Relaxed structures: amorphous SiO2/HfO2 with an oxide layer of 75% Ti and 25% B

Each slab has the added oxide between SiO2 below and HfO2 above. Learned potentials melted, quenched and relaxed it. DFT then relaxed only its middle, for up to 12 steps.

A slab (B2Hf24O111Si24Ti6), relaxed in r2SCAN:
167
Lattice="10.5 0 0 0 10.5 0 0 0 29" pbc="T T F"
O 6.755 5.609 5.444
O 3.919 6.022 5.434
O 9.316 6.219 5.451
O 10.026 8.776 5.45
O 8.464 3.611 5.618
O 1.366 6.71 5.616
O 8.96 0.891 5.833
Si 8.218 5.173 6.017
Si 10.4 7.28 6.018
O 2.693 2.35 6.131
Si 5.292 5.45 6.117
O 5.055 3.831 6.185
O 0.951 0.298 6.298
Si 9.948 10.167 6.3
Si 8.991 2.382 6.537
Si 2.692 6.386 6.468
O 4.995 1.237 6.825
Si 4.161 2.634 6.802
O 0.071 2.704 6.809
Si 1.38 1.749 6.896
O 3.12 7.67 7.362
O 5.299 9.043 7.436
O 5.401 6.365 7.484
O 2.547 5.173 7.561
O 8.339 5.241 7.636
O 10.437 7.407 7.649
O 9.418 9.768 7.799
O 8.08 2.36 7.891
Si 5.199 0.071 7.951
Si 4.609 7.704 8.019
O 3.86 3.095 8.325
O 1.715 1.569 8.46
Si 9.597 8.398 8.649
O 6.625 0.3 8.659
O 3.906 0.121 8.93
Si 3.162 4.442 8.889
O 8.208 7.57 8.918
Si 7.895 1.276 9.136
Si 8.342 5.941 9.077
Si 2.555 0.764 9.586
O 9.886 5.731 9.574
O 4.671 7.701 9.643
O 9.267 0.546 9.717
O 1.777 4.35 9.801
O 4.195 5.204 9.816
O 10.282 8.652 10.03
O 7.3 5.516 10.214
O 1.52 10.214 10.257
O 7.813 2.199 10.508
Si 0.416 4.924 10.5
Si 10.385 10.18 10.623
Si 4.319 6.534 10.727
O 2.801 1.739 10.894
O 9.985 3.683 10.924
Si 9.228 2.369 11.364
O 0.167 1.372 11.458
O 3.009 6.994 11.521
O 0.734 5.839 11.805
Si 7.007 5.936 11.758
O 5.404 6.137 11.845
O 9.63 9.78 12.018
Si 1.69 1.717 12.083
O 7.561 7.365 12.293
Si 1.846 6.691 12.602
O 7.61 4.772 12.674
O 8.783 2.387 12.907
O 1.531 3.094 12.908
O 1.336 8.127 13.202
B 9.343 9.849 13.31
O 2.117 0.755 13.383
Si 8.053 3.595 13.71
Si 7.582 7.959 13.814
O 8.098 9.5 13.783
O 2.361 5.85 13.874
O 10.274 10.187 14.264
O 6.704 3.072 14.383
Ti 1.78 9.435 14.378
Ti 2.092 2.461 14.565
O 8.723 7.08 14.588
O 6.205 7.909 14.64
O 3.728 2.989 14.78
O 9.117 4.2 14.791
O 3.419 8.883 14.87
B 2.88 5.498 15.083
O 4.217 5.759 15.365
Hf 5.377 3.723 15.664
Ti 8.579 5.693 15.714
O 1.29 1.627 15.935
O 6.886 5.284 15.948
Hf 4.691 7.786 15.911
O 2.088 4.855 16.001
O 1.088 9.136 16.084
Ti 9.659 10.105 16.096
O 8.694 1.109 16.255
O 5.644 2 16.643
O 8.384 8.949 16.672
O 5.287 9.336 17.308
O 3.292 7.381 17.439
Hf 7.322 1.709 17.533
O 8.692 6.271 17.505
O 5.375 4.308 17.663
O 0.282 3.523 17.796
O 7.932 3.627 17.829
O 6.034 6.985 17.777
O 0.771 6.881 17.922
O 10.495 10.448 17.85
Hf 1.4 1.679 17.952
Hf 1.702 5.024 17.995
Ti 7.063 8.666 17.963
Hf 1.763 8.731 18.093
O 2.786 0.191 18.182
Ti 7.035 5.271 18.187
O 2.804 3.083 18.294
O 7.215 10.446 18.543
Hf 4.6 10.268 19.096
Hf 4.435 7.031 19.226
Hf 9.461 3.53 19.334
Hf 4.449 3.612 19.279
O 3.214 5.371 19.31
Hf 9.718 6.851 19.268
O 8.403 8.441 19.326
O 8.467 1.759 19.404
Hf 9.247 10.373 19.451
O 5.295 1.72 19.564
O 3.248 8.681 19.556
O 8.342 5.271 19.665
O 0.422 8.711 19.725
O 0.475 1.695 19.773
O 0.441 5.141 19.764
O 5.77 5.279 19.788
O 5.771 8.654 19.764
O 4.55 3.45 21.407
O 9.8 3.456 21.406
O 9.803 6.948 21.407
O 4.552 6.955 21.41
O 4.546 10.45 21.407
O 9.797 10.455 21.404
O 1.825 3.45 21.602
O 7.075 3.451 21.601
O 1.83 6.949 21.601
O 7.077 6.949 21.603
O 1.821 10.449 21.6
O 7.071 10.451 21.603
Hf 0.707 1.7 21.888
Hf 5.957 1.701 21.89
Hf 0.709 5.201 21.891
Hf 5.961 5.2 21.891
Hf 0.71 8.698 21.887
Hf 5.958 8.699 21.892
Hf 3.293 3.448 22.991
Hf 8.544 3.45 22.99
Hf 3.296 6.949 22.992
Hf 8.546 6.949 22.991
Hf 3.292 10.449 22.989
Hf 8.542 10.45 22.988
O 2.143 1.698 23.417
O 4.584 1.699 23.359
O 7.394 1.702 23.418
O 9.834 1.703 23.357
O 2.146 5.2 23.421
O 4.587 5.197 23.36
O 7.397 5.2 23.42
O 9.838 5.2 23.363
O 2.145 8.698 23.416
O 4.587 8.701 23.364
O 7.396 8.699 23.417
O 9.836 8.702 23.355

A slab (B2Hf24O111Si24Ti6), relaxed in r2SCAN:
167
Lattice="10.5 0 0 0 10.5 0 0 0 29" pbc="T T F"
O 10.09 9.16 5.292
O 9.346 1.275 5.377
O 10.116 6.56 5.362
O 9.196 4.045 5.508
O 2.081 8.043 5.602
Si 0.441 7.893 5.874
O 7.469 5.895 6.042
Si 9.2 10.285 6.068
Si 9.087 5.543 6.153
O 4.703 9.292 6.192
O 7.614 9.796 6.165
Si 9.341 2.633 6.297
O 4.55 5.86 6.349
O 5.853 1.203 6.359
Si 3.198 8.731 6.674
Si 6.062 10.117 6.704
O 5.995 3.833 6.82
Si 6.083 5.442 6.816
O 0.166 2.857 7.199
Si 6.465 2.39 7.302
O 8.076 2.392 7.277
O 2.293 9.936 7.268
O 0.282 7.858 7.515
O 10.027 10.475 7.473
O 1.754 5.787 7.617
Si 3.392 6.002 7.55
O 9.614 5.577 7.73
O 3.493 7.612 7.827
Si 1.002 10.329 8.168
O 6.267 6.156 8.259
Si 0.398 6.431 8.326
O 6.15 9.936 8.32
O 3.85 4.76 8.52
O 1.461 1.271 8.749
Si 0.568 2.601 8.741
O 6.029 2.026 8.819
O 1.491 3.782 9.317
Si 6.371 0.565 9.452
O 0.752 9.5 9.553
O 9.751 2.468 9.659
Si 3.045 3.951 9.733
Si 6.629 6.279 9.835
O 0.275 6.543 9.895
O 7.875 0.561 10.021
O 3.699 2.502 9.98
O 8.093 6.948 10.119
O 6.652 4.751 10.43
O 5.465 7.242 10.488
O 5.28 0.442 10.609
Si 8.948 1.562 10.722
Si 9.527 6.899 10.903
Si 0.354 9.654 11.123
Si 4.477 1.738 11.169
O 3.033 4.638 11.188
O 10.011 0.541 11.429
O 9.909 8.365 11.497
O 8.116 2.69 11.598
Si 6.829 3.712 11.666
O 5.525 2.77 11.847
O 1.764 9.624 11.928
O 9.484 5.675 11.96
Si 4.837 7.569 11.964
O 3.402 6.889 12.23
O 3.474 1.103 12.253
O 4.444 9.11 12.329
Si 2.954 5.389 12.614
Si 3.132 10.065 12.663
O 5.967 6.893 12.929
O 6.891 4.623 13.012
O 1.479 5.426 13.281
Ti 10.249 4.881 13.438
B 6.355 5.758 13.575
O 4.038 4.819 13.678
O 10.426 3.096 13.868
O 0.014 9.598 14.22
O 2.917 10.052 14.276
O 9.171 5.534 14.708
O 8.173 0.461 14.848
O 8.184 8.293 14.844
O 6.351 5.786 14.969
Si 9.095 9.628 15.024
B 0.113 2.464 15.078
O 0.981 1.399 15.245
O 5.293 0.562 15.262
Hf 4.635 4.52 15.539
Ti 6.776 1.382 15.648
Ti 8.081 6.663 15.65
Ti 1.2 10.131 15.568
Ti 4.258 9.565 15.728
O 5.513 8.401 15.897
O 5.965 3.109 15.955
O 2.905 3.744 15.992
O 9.932 2.882 16.193
O 2.559 8.733 16.194
O 9.867 9.674 16.498
O 9.524 7.008 16.736
O 7.035 1.293 17.432
O 7.167 6.658 17.416
O 1.448 10.41 17.615
O 4.598 4.723 17.681
O 4.418 9.91 17.713
Hf 2.614 3.612 17.921
O 0.887 4.896 17.885
O 4.177 7.33 17.92
Ti 9.483 8.312 17.923
O 7.877 4.09 18.002
Hf 5.997 8.271 17.98
O 7.8 9.274 17.99
Hf 9.853 3.428 18.073
Hf 6.05 3.136 18.192
Hf 2.616 8.642 18.229
O 4.084 2.212 18.337
O 0.769 7.934 18.33
O 1.186 2.424 18.661
O 9.352 1.682 18.995
Hf 7.812 0.388 19.263
Hf 0.683 0.599 19.288
Hf 7.719 5.745 19.29
Hf 4.521 0.59 19.407
Hf 4.306 5.964 19.413
Hf 0.718 6.169 19.431
O 9.274 7.057 19.408
O 6.099 7.022 19.633
O 6.23 1.75 19.69
O 2.566 7.1 19.742
O 2.763 4.533 19.779
O 6.022 4.468 19.812
O 9.633 4.597 19.838
O 6.019 9.7 19.762
O 9.628 9.801 19.759
O 2.643 10.069 19.82
O 0.842 0.447 21.476
O 4.353 0.442 21.48
O 7.853 0.446 21.478
O 0.837 5.695 21.473
O 4.352 5.692 21.475
O 7.841 5.697 21.476
O 0.842 3.171 21.667
O 4.345 3.166 21.665
O 7.842 3.17 21.669
O 0.847 8.421 21.663
O 4.35 8.419 21.668
O 7.848 8.42 21.673
Hf 2.594 4.285 21.954
Hf 6.094 4.289 21.959
Hf 9.591 4.29 21.957
Hf 2.598 9.537 21.959
Hf 6.101 9.537 21.962
Hf 9.598 9.541 21.96
Hf 0.843 1.704 23.058
Hf 4.346 1.704 23.059
Hf 7.845 1.704 23.059
Hf 0.844 6.955 23.053
Hf 4.347 6.951 23.056
Hf 7.847 6.952 23.061
O 2.595 0.413 23.427
O 6.102 0.414 23.431
O 9.598 0.413 23.433
O 2.594 5.662 23.419
O 6.096 5.662 23.432
O 9.592 5.663 23.429
O 2.594 2.853 23.484
O 6.091 2.855 23.488
O 9.593 2.856 23.486
O 2.595 8.102 23.485
O 6.095 8.104 23.49
O 9.601 8.105 23.486

A slab (B2Hf24O111Si24Ti6), relaxed in r2SCAN:
167
Lattice="10.5 0 0 0 10.5 0 0 0 29" pbc="T T F"
O 8.869 8.301 5.478
O 10.175 5.834 5.599
O 0.759 0.532 5.736
O 6.502 7.397 5.725
O 6.655 10.052 5.728
O 0.396 3.266 5.781
O 6.299 2.237 5.864
O 8.28 4 5.88
O 0.887 8.255 6.04
Si 7.415 8.677 6.122
Si 10.03 7.358 6.166
Si 9.808 4.388 6.274
O 5.803 4.938 6.277
Si 6.811 3.659 6.471
Si 0.844 1.93 6.586
Si 6.358 0.833 6.709
Si 0.954 9.727 6.721
Si 6.037 6.415 6.92
O 2.39 1.992 7.149
O 4.859 0.7 7.425
O 2.43 9.941 7.389
O 7.738 0.859 7.608
O 4.779 7.23 7.562
O 9.678 7.114 7.729
O 10.159 9.803 7.743
O 10.222 1.77 7.786
O 7.6 8.695 7.765
Si 3.263 0.778 7.86
O 9.866 4.404 7.888
O 6.827 3.411 8.068
O 7.197 6.24 8.079
Si 9.21 0.554 8.255
Si 8.287 7.394 8.497
O 2.878 5.903 8.63
O 4.265 3.652 8.886
Si 3.914 7.117 8.905
O 1.66 3.72 9.117
Si 5.826 3.371 9.306
Si 0.112 4.137 9.27
O 3.058 8.381 9.422
O 3.046 0.911 9.465
Si 2.99 4.52 9.559
O 8.911 0.297 9.834
O 5.826 1.904 9.968
O 5.099 6.835 9.996
O 0.036 5.526 10.065
O 8.676 7.437 10.055
O 9.956 2.995 10.207
O 6.534 4.362 10.389
Si 10.009 6.839 10.794
O 0.773 7.851 10.772
Si 2.293 8.348 10.848
Si 2.74 0.836 11.052
O 3.011 4.804 11.177
Si 8.511 0.258 11.419
Si 5.688 1.537 11.539
O 1.545 1.855 11.522
O 2.24 9.831 11.459
Si 0.027 2.473 11.639
Si 4.944 6.976 11.571
O 6.936 0.535 11.767
O 4.171 1.024 11.8
O 3.32 7.37 11.757
Si 6.454 4.33 11.997
O 9.453 1.379 12.139
O 8.852 9.33 12.104
O 5.475 5.605 12.326
O 9.584 6.368 12.284
O 5.851 2.898 12.434
O 5.733 8.092 12.391
O 10.435 3.784 12.618
O 7.851 4.513 12.781
Si 9.392 4.947 13.069
Ti 2.734 5.656 13.109
O 1.442 7.008 13.325
Ti 9.041 8.997 13.893
Ti 5.881 7.474 14.144
O 0.331 9.432 14.116
O 4.041 6.454 14.198
Ti 1.86 8.57 14.204
O 3.28 9.682 14.209
O 7.753 7.599 14.311
O 1.853 4.903 14.448
O 4.995 0.725 14.643
B 4.548 9.967 14.616
O 8.333 10.398 14.619
O 9.583 5.263 14.659
O 4.141 3.721 14.893
O 5.367 8.91 15.004
O 6.249 5.905 15.322
Ti 0.804 6.1 15.501
Ti 4.586 5.203 15.804
O 1.974 7.645 15.788
O 9.868 7.516 15.882
Hf 4.83 2.174 15.951
O 10.2 2.255 16.03
Hf 8.163 6.246 15.956
Hf 8.54 1.089 16.234
O 6.84 2.241 16.214
B 0.336 1.562 17.004
O 10.363 0.203 17.064
O 0.876 5.508 17.125
O 3.827 6.209 17.133
O 5.162 4.055 17.26
O 3.962 1.36 17.443
O 7.995 9.989 17.404
O 7.995 4.866 17.459
O 7.874 7.402 17.505
Hf 2.862 7.992 17.678
Hf 9.568 8.575 17.697
O 4.334 9.193 17.664
O 1.087 8.864 18.048
O 1.133 1.873 18.06
Hf 6.931 3.214 18.118
O 8.516 1.956 18.241
Hf 4.543 0.163 18.975
O 6.092 1.592 19.032
Hf 0.946 0.157 19.081
Hf 4.418 5.532 19.102
O 9.805 7.05 19.062
Hf 7.721 0.348 19.229
Hf 0.891 5.488 19.227
Hf 7.901 6.062 19.183
O 5.987 6.706 19.188
O 2.718 6.884 19.295
O 2.618 4.393 19.628
O 9.602 9.839 19.571
O 6.306 4.319 19.661
O 9.687 4.538 19.672
O 6.197 9.631 19.669
O 2.721 10.009 19.651
O 0.92 0.385 21.282
O 4.424 0.38 21.281
O 7.928 0.383 21.285
O 0.924 5.635 21.294
O 4.426 5.63 21.29
O 7.931 5.633 21.289
O 0.927 3.108 21.489
O 4.423 3.104 21.479
O 7.929 3.106 21.484
O 0.928 8.355 21.481
O 4.429 8.353 21.475
O 7.932 8.355 21.479
Hf 2.677 4.222 21.777
Hf 6.176 4.221 21.77
Hf 9.678 4.224 21.778
Hf 2.678 9.47 21.761
Hf 6.18 9.471 21.764
Hf 9.679 9.474 21.767
Hf 0.925 1.632 22.871
Hf 4.424 1.632 22.866
Hf 7.926 1.635 22.871
Hf 0.929 6.888 22.876
Hf 4.43 6.886 22.871
Hf 7.931 6.887 22.872
O 2.674 0.339 23.232
O 6.176 0.339 23.237
O 9.676 0.342 23.242
O 2.678 5.593 23.247
O 6.181 5.591 23.242
O 2.678 2.781 23.304
O 6.173 2.781 23.294
O 9.675 2.783 23.303
O 9.678 5.594 23.251
O 2.681 8.036 23.295
O 6.18 8.033 23.293
O 9.68 8.038 23.299

A slab (B2Hf24O111Si24Ti6), relaxed in r2SCAN:
167
Lattice="10.5 0 0 0 10.5 0 0 0 29" pbc="T T F"
O 4.819 0.511 5.399
O 2.461 5.691 5.563
O 5.513 8.206 5.551
O 10.147 10.12 5.639
O 2.208 0.648 5.727
O 5.112 5.533 5.74
O 7.657 6.452 5.705
O 1.726 8.403 5.666
O 7.354 10.024 5.667
O 3.628 3.132 5.753
O 10.402 6.494 5.933
Si 5.764 9.775 5.995
Si 3.611 1.467 6.076
Si 6.106 6.777 6.143
Si 1.202 9.896 6.146
Si 3.704 4.766 6.166
Si 1.471 6.856 6.201
Si 8.765 9.824 6.484
Si 8.962 6.721 6.675
O 8.879 8.307 7.08
O 5.441 9.821 7.602
O 8.666 0.412 7.674
O 3.866 1.414 7.676
O 6.324 6.992 7.749
O 8.414 3.063 7.821
O 3.632 4.993 7.787
O 1.766 6.825 7.81
O 1.096 9.805 7.75
O 8.94 5.704 7.955
Si 5.03 0.634 8.493
O 6.371 1.542 8.543
Si 7.987 1.631 8.47
Si 3.048 6.274 8.631
Si 8.961 4.293 8.751
O 4.09 7.516 8.829
O 0.04 3.918 9.112
O 0.509 1.295 9.198
Si 5.606 7.083 9.187
Si 0.783 10.213 9.283
O 9.972 9.424 9.811
O 4.44 0.908 9.986
O 8.409 1.587 10.033
Si 0.713 2.705 9.961
O 5.504 5.674 9.994
O 2.872 5.62 10.116
O 2.303 2.746 10.17
O 8.279 4.179 10.241
O 6.232 8.13 10.22
O 1.946 9.862 10.414
Si 3.685 2.152 10.758
Si 4.244 5.166 10.909
O 4.494 3.557 11.033
Si 8.716 2.814 11.076
O 10.334 2.765 11.338
Si 9.664 8.963 11.341
O 8.505 7.859 11.37
Si 6.942 8.103 11.677
O 0.516 8.257 11.901
Si 1.838 9.202 11.92
O 3.45 1.408 12.169
O 4.191 5.965 12.326
O 9.218 10.224 12.252
O 7.924 2.474 12.415
O 3.096 8.282 12.363
O 6.574 9.509 12.359
O 6.549 6.897 12.691
Hf 7.604 0.559 12.988
O 1.547 10.324 13.05
Si 3.762 7.179 13.342
O 5.676 1.355 13.778
Ti 3.805 1.808 13.851
O 3.133 3.442 13.858
O 8.001 5.195 14.005
Si 6.717 6.173 14.119
O 2.82 6.29 14.404
O 4.743 8.018 14.4
B 8.252 3.969 14.532
O 5.437 5.355 14.665
Si 1.454 10.218 14.68
O 9.588 3.658 14.757
O 1.754 8.634 14.935
O 7.772 0.323 14.959
O 2.73 0.76 15.044
O 7.258 3.184 15.016
O 10.479 0.137 15.168
Hf 3.748 4.593 15.345
O 7.167 7.29 15.274
Ti 6.265 1.758 15.514
O 10.132 6.918 15.522
Ti 1.434 7.002 15.575
O 4.55 2.531 15.843
Ti 5.766 8.663 15.849
O 1.643 4.692 16.184
O 5.263 10.426 16.178
Ti 10.495 3.901 16.272
Hf 9.092 0.27 16.552
Hf 8.642 7.062 16.79
O 10.378 2.141 17.004
O 1.865 10.149 16.977
Hf 3.54 0.716 17.076
O 7.441 1.609 17.054
O 7.598 8.982 17.095
O 4 5.305 17.244
O 9.581 5.076 17.334
O 1.944 7.192 17.29
O 5.078 7.944 17.31
O 7.117 5.623 17.634
O 9.976 9.026 17.652
O 2.615 2.209 18.181
O 4.909 1.959 18.474
Hf 1.382 8.989 18.479
B 3.8 2.755 18.73
Hf 5.345 5.498 18.669
O 3.597 9.764 18.662
O 8.909 0.527 18.782
Hf 2.242 5.571 18.805
O 8.828 7.111 18.889
Hf 7.133 1.843 18.964
Hf 0.288 2.052 18.952
O 8.956 3.087 19.138
Hf 8.416 5.028 19.101
Ti 4.716 8.442 19.101
Hf 8.186 9.089 19.075
O 3.84 4.01 19.292
O 1 3.933 19.399
O 3.837 6.858 19.36
O 0.938 0.201 19.514
O 6.561 3.911 19.454
O 1.132 7.105 19.537
O 6.298 7.369 19.529
O 6.49 10.405 19.477
O 2.438 1.929 21.118
O 7.69 1.929 21.136
O 2.433 5.427 21.117
O 7.686 5.433 21.135
O 2.439 8.942 21.119
O 7.694 8.939 21.136
O 5.165 1.931 21.328
O 10.408 1.929 21.322
O 5.16 5.433 21.322
O 10.405 5.428 21.319
O 5.165 8.934 21.327
O 10.411 8.931 21.324
Hf 1.026 0.181 21.604
Hf 6.28 0.182 21.621
Hf 1.022 3.679 21.601
Hf 6.276 3.682 21.618
Hf 1.02 7.18 21.6
Hf 6.275 7.182 21.619
Hf 3.685 1.93 22.709
Hf 8.942 1.927 22.718
Hf 3.684 5.43 22.706
Hf 8.94 5.427 22.718
Hf 3.688 8.934 22.707
Hf 8.944 8.929 22.719
O 2.394 0.186 23.079
O 4.834 0.181 23.141
O 7.649 0.181 23.097
O 10.092 0.178 23.139
O 2.391 3.682 23.075
O 4.83 3.684 23.136
O 7.644 3.68 23.092
O 10.087 3.678 23.136
O 2.391 7.183 23.069
O 4.83 7.181 23.137
O 7.645 7.182 23.092
O 10.088 7.175 23.134

A slab (B2Hf24O111Si24Ti6), relaxed in r2SCAN:
167
Lattice="10.5 0 0 0 10.5 0 0 0 29" pbc="T T F"
O 3.666 2.724 5.449
O 3.032 5.545 5.372
O 1.016 7.548 5.406
O 10.329 9.98 5.597
O 8.821 7.913 5.673
O 4.324 0.111 5.833
O 6.169 8.656 5.797
O 1.853 0.997 5.98
O 6.963 6.157 6.037
O 3.54 8.05 6.034
O 9.912 2.078 6.093
Si 3.625 4.202 6.138
Si 2.386 6.914 6.054
Si 10.304 8.427 6.075
Si 3.38 1.358 6.3
Si 7.364 7.682 6.34
Si 0.332 0.782 6.415
Si 4.714 9.126 6.378
O 7.902 3.769 6.525
O 5.187 4.408 6.506
O 10.488 4.592 6.817
Si 6.7 4.818 6.883
Si 9.413 3.357 6.961
O 2.556 3.998 7.362
O 1.871 6.428 7.537
O 10.494 8.426 7.705
Si 1.29 4.928 7.773
O 3.558 1.579 7.907
O 7.48 7.823 7.94
O 0.295 0.471 8.019
O 4.841 9.188 7.979
O 9.469 2.91 8.521
O 6.757 5.049 8.494
Si 10.331 9.633 8.795
O 4.723 3.605 9.121
Si 4.264 2.069 9.278
O 0.738 4.667 9.286
Si 6.625 7.48 9.314
O 5.417 0.917 9.448
O 5.25 6.525 9.444
Si 5.002 9.845 9.43
Si 5.597 4.897 9.597
O 8.951 9.919 9.635
Si 10.297 3.424 9.83
O 6.134 8.855 10.004
O 0.945 9.249 9.968
O 3.573 9.692 10.146
O 7.804 6.938 10.297
O 0.84 2.355 10.431
O 3.376 2.102 10.598
O 9.191 3.648 11.003
Si 2.195 9.549 10.95
O 6.106 4.615 11.092
Si 8.518 10.264 11.192
Si 2.022 1.956 11.454
O 6.972 0.006 11.559
O 9.246 1.097 11.722
O 10.059 6.734 11.707
Si 8.555 7.292 11.664
O 1.886 0.377 11.804
O 2.494 8.31 12.033
O 8.854 8.881 12.023
Si 8.804 2.609 12.224
O 4.549 6.574 12.244
Ti 6.054 5.617 12.612
O 7.334 2.702 12.823
O 2.064 2.861 12.784
Si 3.919 7.928 12.833
O 5.036 9.074 12.758
O 7.505 6.896 12.889
Si 6.085 10.305 12.9
O 5.196 1.107 13.043
Ti 0.438 7.555 13.152
O 9.828 3.019 13.439
O 0.534 9.227 13.767
O 1.64 6.323 13.94
Ti 5.697 2.613 13.969
O 5.779 4.576 13.954
O 7.133 10.004 14.156
O 9.683 6.935 14.33
Si 2.362 2.694 14.402
O 3.591 7.615 14.406
O 3.963 2.692 14.56
Ti 8.053 8.21 14.63
B 9.602 2.731 14.745
O 1.588 1.315 14.845
B 2.549 6.885 14.869
O 9.344 1.419 15.154
Ti 0.759 10.255 15.347
O 1.851 3.874 15.42
O 6.46 1.872 15.464
O 9.625 3.747 15.649
Hf 0.338 5.544 15.594
O 9.106 9.308 15.599
O 6.742 7.835 15.696
Ti 7.809 0.61 15.793
O 2.186 9.389 15.836
O 2.168 6.705 16.15
O 9.798 6.702 16.805
O 4.325 3.502 17.25
O 7.528 10.025 17.34
O 7.921 1.945 17.401
O 0.281 10.025 17.36
O 4.386 9.978 17.376
O 0.73 2.164 17.527
O 7.801 4.529 17.474
O 0.66 4.705 17.473
Hf 2.741 8.487 17.542
Hf 5.92 8.539 17.546
Hf 2.397 3.437 17.701
Hf 9.516 3.219 17.791
Hf 6.159 3.316 17.826
O 4.358 7.403 17.794
Hf 9.527 8.325 17.922
O 7.464 7.511 18.262
O 1.145 7.667 18.437
O 2.692 1.748 18.878
Hf 0.753 0.669 18.959
O 5.942 1.706 19.021
Hf 4.264 0.5 19.082
Hf 7.774 0.597 19.084
Hf 7.834 5.749 19.093
Hf 0.675 5.877 19.142
O 9.498 1.751 19.301
O 2.53 9.722 19.346
O 2.267 4.493 19.403
O 9.512 4.442 19.466
O 6.201 4.455 19.456
O 9.49 6.964 19.492
O 6.012 9.642 19.46
O 9.4 9.719 19.496
O 0.736 0.357 21.162
O 4.243 0.359 21.157
O 7.746 0.353 21.166
O 0.732 5.604 21.163
O 4.242 5.604 21.159
O 7.738 5.603 21.162
O 4.244 8.334 21.342
O 0.736 3.08 21.351
O 4.239 3.082 21.352
O 7.737 3.075 21.352
O 0.741 8.332 21.354
O 7.746 8.329 21.354
Hf 2.487 4.2 21.644
Hf 5.99 4.2 21.646
Hf 9.486 4.199 21.644
Hf 2.494 9.451 21.64
Hf 5.997 9.451 21.641
Hf 9.493 9.452 21.652
Hf 0.739 1.615 22.743
Hf 4.241 1.617 22.741
Hf 7.739 1.615 22.747
Hf 0.737 6.866 22.743
Hf 4.24 6.869 22.736
Hf 7.739 6.864 22.744
O 2.495 0.327 23.108
O 5.991 0.328 23.11
O 9.494 0.326 23.123
O 2.488 5.579 23.108
O 5.991 5.578 23.115
O 9.488 5.575 23.115
O 2.488 2.768 23.171
O 5.988 2.769 23.176
O 9.487 2.767 23.172
O 2.494 8.018 23.165
O 5.988 8.019 23.166
O 9.49 8.017 23.179
